Relaxed point defects in NaGaO2 (R-3m)

Each is one defect in a periodic cell, named by the atoms that it adds and removes. Nearby atoms may have rearranged, and its site needn't be the most stable one. Unless it was free, the lattice is the bulk crystal's, which may come from another functional.

One interstitial H atom (Ga20HNa20O40, charge +1), loosely relaxed in r2SCAN+rVV10:
81
Lattice="7.4246 4.2866 -5.2902 -7.4246 4.2866 -5.2902 0 10.2878 0" pbc="T T T"
O -1.453 9.41 -8.987
O -0.005 12.026 -9.007
O -1.487 14.598 -8.987
O 1.477 14.59 -8.995
O -0.005 17.189 -8.987
O 1.442 9.409 -8.942
Ga -1.617 7.641 -8.179
Ga 1.54 7.684 -7.963
Ga -0.002 10.354 -7.964
Ga -2.97 10.289 -7.928
Ga 2.971 10.287 -7.928
Ga -1.488 12.877 -7.934
Ga 1.488 12.875 -7.94
Ga -2.99 15.406 -7.939
Ga 0.001 15.433 -7.932
Ga 2.975 15.424 -7.94
O -4.442 6.007 -6.886
O 1.48 6.015 -6.884
O 4.448 6.005 -6.876
O -1.473 6.078 -6.916
O -2.898 8.543 -6.918
O 2.961 8.566 -6.879
O -4.441 11.131 -6.862
O -1.473 11.136 -6.886
O 1.469 11.144 -6.883
O 4.452 11.14 -6.885
O -2.964 13.721 -6.868
O -0.006 13.729 -6.875
O 2.961 13.714 -6.883
O 0.091 8.623 -6.697
H -0.718 8.144 -6.463
Na -4.458 4.294 -5.288
Na -1.491 4.292 -5.286
Na -5.938 6.855 -5.287
Na -2.966 6.861 -5.295
Na 2.983 6.864 -5.281
Na 5.937 6.862 -5.297
Na -4.455 9.419 -5.287
Na 4.461 9.425 -5.288
Na -5.941 11.997 -5.299
Na -2.974 12.021 -5.288
Na 0.001 12.016 -5.285
Na 2.944 11.988 -5.313
Na 5.936 11.969 -5.337
Na 1.495 14.552 -5.286
Na 4.425 14.587 -5.337
Na 0.083 6.751 -5.195
Na -1.531 9.549 -5.201
Na 1.541 9.459 -5.23
O 4.385 12.82 -3.793
O -2.98 5.142 -3.707
O 0.007 5.123 -3.689
O 2.984 5.134 -3.693
O -4.463 7.708 -3.705
O -1.475 7.715 -3.723
O 1.498 7.704 -3.687
O 4.466 7.711 -3.692
O -2.981 10.29 -3.694
O 0.002 10.289 -3.692
O 2.973 10.278 -3.692
O -4.448 12.853 -3.719
O -1.487 12.853 -3.7
O 1.475 12.851 -3.698
Ga 2.935 3.423 -2.65
Ga -2.96 3.429 -2.646
Ga -0.007 3.42 -2.638
Ga -1.487 5.994 -2.647
Ga 1.49 5.993 -2.625
Ga -2.971 8.566 -2.647
Ga 0.002 8.571 -2.644
Ga 2.97 8.563 -2.633
Ga -1.485 11.148 -2.631
Ga 1.479 11.139 -2.642
O 0.002 1.715 -1.574
O -1.488 4.286 -1.583
O 1.495 4.281 -1.574
O 0 6.854 -1.59
O -1.49 9.425 -1.586
O 1.49 9.427 -1.58
Na 0 5.146 -0.004
Na 0.014 10.293 -0.026

One interstitial H atom (Ga20HNa20O40, charge -1), loosely relaxed in r2SCAN+rVV10:
81
Lattice="7.4246 4.2866 -5.2902 -7.4246 4.2866 -5.2902 0 10.2878 0" pbc="T T T"
Na 0.009 13.733 -10.56
O 1.503 9.439 -8.978
O 0.024 12.051 -8.966
O 1.528 14.541 -8.979
O -1.485 14.565 -8.98
O -1.485 9.71 -8.945
O 0.248 17.008 -8.943
Ga -1.486 7.716 -8.191
Ga 1.511 7.699 -7.903
Ga -2.967 10.316 -7.906
Ga -0.002 10.315 -7.905
Ga 2.975 10.28 -7.941
Ga -1.485 12.876 -7.914
Ga 1.502 12.866 -7.926
Ga -3 15.423 -7.906
Ga 0.03 15.422 -7.906
Ga 2.983 15.427 -7.921
O -1.485 6.024 -6.935
O 4.476 5.995 -6.866
O -2.957 8.564 -6.931
O -0.013 8.564 -6.929
O 2.985 8.573 -6.856
O -4.462 11.148 -6.865
O 1.492 11.147 -6.865
O 4.457 11.136 -6.885
O 2.99 13.697 -6.869
O -4.522 5.972 -6.798
O 1.551 5.971 -6.798
O -1.484 11.214 -6.802
O -2.986 13.732 -6.847
O 0.015 13.732 -6.847
Na -7.394 4.304 -5.286
Na -4.469 4.273 -5.261
Na -1.486 4.297 -5.296
Na 1.499 4.273 -5.262
Na 4.425 4.304 -5.287
Na -5.963 6.859 -5.261
Na -2.959 6.856 -5.335
Na -0.012 6.856 -5.335
Na 2.992 6.86 -5.261
Na 5.94 6.91 -5.288
Na -4.439 9.413 -5.298
Na -1.485 9.41 -5.333
Na 1.47 9.413 -5.297
Na 4.447 9.447 -5.269
Na -5.903 11.976 -5.293
Na -2.969 12.013 -5.272
Na -0.001 12.013 -5.271
Na 2.932 11.976 -5.293
Na 5.94 11.961 -5.297
H 5.941 13.71 -4.478
O -2.962 5.137 -3.705
O -0.008 5.136 -3.705
O 2.953 5.153 -3.687
O -4.441 7.704 -3.708
O -1.485 7.69 -3.74
O 1.47 7.704 -3.709
O 4.431 7.764 -3.676
O -2.976 10.287 -3.728
O 0.005 10.287 -3.727
O 2.929 10.256 -3.689
O 4.209 12.721 -3.654
O -4.403 12.857 -3.681
O -1.485 12.861 -3.699
O 1.433 12.856 -3.681
Ga -1.485 6 -2.656
Ga 1.48 5.994 -2.652
Ga -2.963 8.567 -2.663
Ga -0.007 8.566 -2.664
Ga -1.485 11.133 -2.656
Ga -2.958 3.423 -2.636
Ga -0.012 3.423 -2.636
Ga 2.944 3.413 -2.614
Ga 2.953 8.58 -2.636
Ga 1.473 11.139 -2.631
O -1.484 9.415 -1.675
O -0.021 1.707 -1.577
O -1.485 4.293 -1.577
O 1.471 4.286 -1.567
O -0.002 6.848 -1.595
O 1.465 9.41 -1.579

One interstitial H atom (Ga20HNa20O40, charge +1), loosely relaxed in HSE06:
81
Lattice="7.4246 4.2866 -5.2902 -7.4246 4.2866 -5.2902 0 10.2878 0" pbc="T T T"
O -1.451 9.404 -8.979
O -0.005 12.021 -9.001
O -1.49 14.595 -8.977
O 1.473 14.59 -8.985
O -0.01 17.192 -8.977
O 1.441 9.409 -8.934
Ga -1.622 7.639 -8.175
Ga 1.538 7.684 -7.962
Ga -0.003 10.354 -7.964
Ga -2.968 10.287 -7.926
Ga 2.971 10.289 -7.929
Ga -1.488 12.872 -7.935
Ga 1.487 12.873 -7.941
Ga -2.991 15.408 -7.937
Ga -0.002 15.435 -7.929
Ga 2.972 15.426 -7.941
O -4.44 6.007 -6.891
O 1.478 6.015 -6.892
O 4.447 6.005 -6.885
O -1.475 6.076 -6.92
O -2.9 8.545 -6.921
O 2.963 8.568 -6.89
O -4.439 11.13 -6.87
O -1.472 11.135 -6.891
O 1.469 11.145 -6.893
O 4.452 11.14 -6.895
O -2.962 13.721 -6.877
O -0.008 13.727 -6.885
O 2.959 13.715 -6.893
O 0.094 8.625 -6.698
H -0.709 8.15 -6.462
Na -4.457 4.294 -5.29
Na -1.49 4.29 -5.287
Na -5.936 6.856 -5.289
Na -2.964 6.863 -5.294
Na 2.982 6.864 -5.285
Na 5.936 6.861 -5.298
Na -4.457 9.421 -5.286
Na 4.462 9.424 -5.29
Na -5.942 11.997 -5.299
Na -2.975 12.022 -5.287
Na 0.002 12.014 -5.285
Na 2.944 11.988 -5.316
Na 5.936 11.966 -5.339
Na 1.495 14.551 -5.288
Na 4.424 14.589 -5.339
Na 0.083 6.747 -5.192
Na 1.544 9.46 -5.23
Na -1.535 9.552 -5.198
O 4.386 12.822 -3.79
O -2.978 5.141 -3.698
O 0.007 5.121 -3.68
O 2.984 5.132 -3.685
O -4.463 7.71 -3.699
O -1.475 7.717 -3.715
O 1.501 7.704 -3.68
O 4.464 7.709 -3.685
O -2.983 10.291 -3.685
O 0.004 10.291 -3.681
O 2.975 10.277 -3.685
O -4.451 12.857 -3.711
O -1.486 12.853 -3.691
O 1.477 12.852 -3.691
Ga -2.959 3.429 -2.645
Ga -0.006 3.42 -2.638
Ga 2.936 3.422 -2.647
Ga -1.486 5.996 -2.649
Ga 1.49 5.995 -2.624
Ga -2.971 8.565 -2.648
Ga 0.003 8.568 -2.646
Ga 2.971 8.562 -2.632
Ga -1.485 11.148 -2.63
Ga 1.482 11.141 -2.639
O 0.002 1.715 -1.582
O -1.487 4.287 -1.594
O 1.497 4.282 -1.585
O 0 6.853 -1.597
O -1.489 9.424 -1.596
O 1.491 9.427 -1.589
Na 0 5.144 -0.003
Na 0.014 10.292 -0.027

One interstitial H atom (Ga20HNa20O40, charge -1), relaxed in HSE06:
81
Lattice="7.4246 4.2866 -5.2902 -7.4246 4.2866 -5.2902 0 10.2878 0" pbc="T T T"
Na 0.01 13.736 -10.561
O 1.503 9.438 -8.975
O 0.025 12.055 -8.962
O 1.531 14.54 -8.971
O -1.485 14.563 -8.976
O -1.485 9.715 -8.938
O 0.252 17.005 -8.938
Ga -1.486 7.715 -8.16
Ga 1.514 7.697 -7.906
Ga -2.968 10.32 -7.91
Ga -0.002 10.32 -7.909
Ga 2.974 10.281 -7.947
Ga -1.485 12.877 -7.914
Ga 1.501 12.867 -7.929
Ga -3.001 15.422 -7.907
Ga 0.032 15.422 -7.907
Ga 2.981 15.427 -7.917
O -1.485 6.024 -6.942
O 4.477 5.992 -6.872
O -2.958 8.567 -6.94
O -0.011 8.567 -6.94
O 2.984 8.574 -6.866
O -4.461 11.148 -6.874
O 1.491 11.148 -6.875
O 4.458 11.133 -6.893
O -2.984 13.738 -6.855
O 0.014 13.738 -6.855
O 2.99 13.694 -6.876
O -4.523 5.97 -6.801
O 1.554 5.97 -6.801
O -1.485 11.219 -6.807
Na -7.393 4.302 -5.286
Na -4.47 4.271 -5.264
Na -1.485 4.297 -5.295
Na 1.501 4.272 -5.263
Na 4.424 4.302 -5.287
Na -5.963 6.859 -5.263
Na -2.959 6.856 -5.335
Na -0.011 6.856 -5.335
Na 2.993 6.859 -5.262
Na 5.94 6.909 -5.287
Na -4.438 9.415 -5.297
Na -1.485 9.412 -5.332
Na 1.469 9.415 -5.297
Na 4.445 9.45 -5.271
Na -5.901 11.974 -5.294
Na -2.966 12.014 -5.273
Na -0.003 12.015 -5.272
Na 2.932 11.974 -5.294
Na 5.94 11.964 -5.296
H 5.94 13.712 -4.472
O -2.961 5.135 -3.698
O -0.008 5.135 -3.698
O 2.952 5.151 -3.685
O -4.438 7.704 -3.702
O -1.485 7.69 -3.731
O 1.469 7.704 -3.702
O 4.429 7.769 -3.671
O -2.974 10.287 -3.715
O 0.005 10.287 -3.715
O 2.924 10.254 -3.681
O -4.398 12.856 -3.674
O -1.484 12.862 -3.689
O 1.429 12.856 -3.674
O 4.204 12.718 -3.647
Ga -1.485 5.997 -2.658
Ga 1.481 5.995 -2.656
Ga -2.964 8.565 -2.663
Ga -0.006 8.565 -2.664
Ga -1.485 11.134 -2.654
Ga -2.958 3.421 -2.636
Ga -0.011 3.421 -2.636
Ga 2.941 3.411 -2.615
Ga 2.953 8.58 -2.638
Ga 1.474 11.141 -2.627
O -1.485 9.412 -1.677
O -0.022 1.705 -1.582
O -1.485 4.291 -1.584
O 1.472 4.287 -1.576
O -0.003 6.846 -1.603
O 1.465 9.408 -1.586

One interstitial H atom (Ga20HNa20O40, atomic moments summing to 0.8 μB), loosely relaxed in HSE06:
81
Lattice="7.4246 4.2866 -5.2902 -7.4246 4.2866 -5.2902 0 10.2878 0" pbc="T T T"
Na -0.005 8.569 -10.566
O -1.477 9.434 -8.971
O 1.482 9.425 -8.983
O 0.002 12.005 -8.997
O -1.492 14.551 -8.999
O 1.48 14.579 -8.981
O 0.009 17.148 -8.968
Ga -1.655 7.618 -8.048
Ga 1.534 7.712 -7.945
Ga -2.986 10.274 -7.931
Ga 0.024 10.329 -7.947
Ga 2.982 10.294 -7.937
Ga -1.488 12.847 -7.936
Ga 1.495 12.87 -7.936
Ga -2.994 15.369 -7.914
Ga -0.014 15.421 -7.927
Ga 2.97 15.432 -7.931
O -1.533 5.868 -6.881
O -4.471 5.995 -6.88
O 1.477 6.014 -6.884
O 4.45 6.002 -6.883
O -3.109 8.594 -6.887
O 3.023 8.576 -6.896
O -4.473 11.136 -6.876
O -1.475 11.123 -6.885
O 4.459 11.149 -6.887
O 1.517 11.186 -6.897
O -2.982 13.665 -6.869
O 0.002 13.697 -6.888
O 2.974 13.729 -6.884
H -0.562 8.246 -6.793
O 0.352 8.774 -6.668
Na -4.451 4.286 -5.287
Na 4.436 4.305 -5.303
Na 0.008 6.821 -5.263
Na -5.937 6.859 -5.288
Na -2.96 6.865 -5.314
Na 2.957 6.87 -5.291
Na 5.932 6.859 -5.287
Na -4.489 9.434 -5.28
Na 4.477 9.422 -5.29
Na 7.418 9.429 -5.29
Na -1.511 9.453 -5.263
Na -5.947 12 -5.286
Na -2.974 11.983 -5.287
Na 0.002 11.982 -5.293
Na 2.964 12.015 -5.301
Na 5.94 11.981 -5.305
Na -1.493 14.534 -5.281
Na 1.472 14.567 -5.297
Na 1.622 9.508 -5.176
O -2.966 5.15 -3.709
O -0.011 5.139 -3.701
O 2.943 5.142 -3.715
O -4.446 7.719 -3.705
O -1.482 7.722 -3.701
O 1.483 7.716 -3.683
O 4.448 7.701 -3.69
O -2.972 10.29 -3.692
O 0.001 10.291 -3.677
O 2.981 10.28 -3.664
O -1.488 12.85 -3.694
O 1.463 12.849 -3.694
O 4.39 12.822 -3.739
O -4.447 12.855 -3.702
Ga -1.489 6.002 -2.655
Ga -2.957 3.432 -2.645
Ga -0.02 3.426 -2.642
Ga 2.9 3.431 -2.637
Ga 1.473 5.997 -2.647
Ga 2.962 8.547 -2.62
Ga -2.97 8.574 -2.649
Ga -0.004 8.572 -2.643
Ga -1.489 11.143 -2.632
Ga 1.472 11.143 -2.616
O -0.012 1.713 -1.579
O -1.485 4.288 -1.597
O 1.438 4.286 -1.592
O -0.009 6.856 -1.597
O -1.492 9.427 -1.586
O 1.477 9.426 -1.58
